Relaxed crystal structures

URhC2 (P4/nmm), relaxed in r2SCAN:
{"group": "P4/nmm", "origin": 2, "cell": {"a": 3.683, "c": 7.44}, "sites": [["U", "2c", 0.25, 0.25, 0.6747], ["Rh", "2a", 0.75, 0.25, 0], ["C", "2c", 0.25, 0.25, 0.17], ["C", "2c", 0.25, 0.25, 0.3609]]}

USc2RhC4 (Immm), relaxed in r2SCAN:
{"group": "Immm", "cell": {"a": 3.529, "b": 4.576, "c": 12.3}, "sites": [["Rh", "2a", 0, 0, 0], ["U", "2c", 0.5, 0.5, 0], ["Sc", "4j", 0.5, 0, 0.1923], ["C", "8l", 0, 0.3334, 0.1316]]}

Sc2ZrRhC4 (Immm), no spin, relaxed in r2SCAN:
{"group": "Immm", "cell": {"a": 3.434, "b": 4.536, "c": 12.084}, "sites": [["Rh", "2a", 0, 0, 0], ["Zr", "2c", 0.5, 0.5, 0], ["Sc", "4j", 0.5, 0, 0.1894], ["C", "8l", 0, 0.3368, 0.1284]]}

LuSc2RhC4 (C2/m), relaxed in r2SCAN:
{"group": "C2/m", "cell": {"a": 5.669, "b": 12.383, "c": 5.669, "beta": 104.62}, "sites": [["Rh", "4i", 0.2295, 0, 0.2291], ["Lu", "4i", 0.2603, 0, 0.739], ["Sc", "4g", 0, 0.1902, 0], ["Sc", "4h", 0, 0.3099, 0.5], ["C", "8j", 0.4204, 0.1312, 0.0817], ["C", "8j", 0.0816, 0.1316, 0.4204]]}

Lu2ScRhC4 (C2/m), relaxed in r2SCAN:
{"group": "C2/m", "cell": {"a": 5.732, "b": 12.591, "c": 5.733, "beta": 105.39}, "sites": [["Rh", "4i", 0.2313, 0, 0.2309], ["Sc", "4i", 0.2582, 0, 0.7413], ["Lu", "4g", 0, 0.1866, 0], ["Lu", "4h", 0, 0.3145, 0.5], ["C", "8j", 0.4245, 0.1254, 0.0821], ["C", "8j", 0.0815, 0.1258, 0.4243]]}
